Relaxed crystal structures

YPd2Cu3 (Imm2), relaxed in r2SCAN:
{"group": "Imm2", "cell": {"a": 4.849, "b": 5.413, "c": 7.143}, "sites": [["Y", "2a", 0, 0, 0], ["Pd", "4d", 0, 0.2479, 0.3647], ["Cu", "2b", 0, 0.5, 0.7742], ["Cu", "4c", 0.2506, 0, 0.6122]]}

YNi2Si3 (I4/mmm), relaxed in r2SCAN:
{"group": "I4/mmm", "cell": {"a": 3.898, "c": 23.715}, "sites": [["Y", "4e", 0, 0, 0.3499], ["Ni", "4d", 0, 0.5, 0.25], ["Ni", "4e", 0, 0, 0.098], ["Si", "4e", 0, 0, 0.1968], ["Si", "8g", 0, 0.5, 0.0499]]}

YZr2B3 (Cmcm), relaxed in r2SCAN:
{"group": "Cmcm", "cell": {"a": 3.521, "b": 31.605, "c": 3.21}, "sites": [["Y", "4c", 0, 0.7057, 0.25], ["Zr", "4c", 0, 0.0437, 0.25], ["Zr", "4c", 0, 0.8698, 0.25], ["B", "4c", 0, 0.4856, 0.25], ["B", "4c", 0, 0.4271, 0.25], ["B", "4c", 0, 0.6015, 0.25]]}

YNi3As2 (C2/m), relaxed in r2SCAN:
{"group": "C2/m", "cell": {"a": 15.405, "b": 3.83, "c": 9.344, "beta": 106.25}, "sites": [["Y", "2a", 0, 0, 0], ["Y", "4i", 0.1554, 0, 0.7018], ["Ni", "2d", 0, 0.5, 0.5], ["Ni", "4i", 0.3276, 0, 0.0324], ["Ni", "4i", 0.6261, 0, 0.2046], ["Ni", "4i", 0.0464, 0, 0.3434], ["Ni", "4i", 0.2158, 0, 0.3878], ["As", "4i", 0.4672, 0, 0.2189], ["As", "4i", 0.2001, 0, 0.1282], ["As", "4i", 0.6416, 0, 0.4569]]}

YNi2As3 (I4/mmm), relaxed in r2SCAN:
{"group": "I4/mmm", "cell": {"a": 3.937, "c": 28.239}, "sites": [["Y", "4e", 0, 0, 0.3373], ["Ni", "4d", 0, 0.5, 0.25], ["Ni", "4e", 0, 0, 0.1203], ["As", "4e", 0, 0, 0.2025], ["As", "8g", 0, 0.5, 0.0722]]}

YNi2Ge2As (I4/mmm), no spin, relaxed in r2SCAN:
{"group": "I4/mmm", "cell": {"a": 4.003, "c": 24.234}, "sites": [["Y", "4e", 0, 0, 0.3467], ["Ni", "4d", 0, 0.5, 0.25], ["Ni", "4e", 0, 0, 0.0997], ["As", "4e", 0, 0, 0.1956], ["Ge", "8g", 0, 0.5, 0.0509]]}
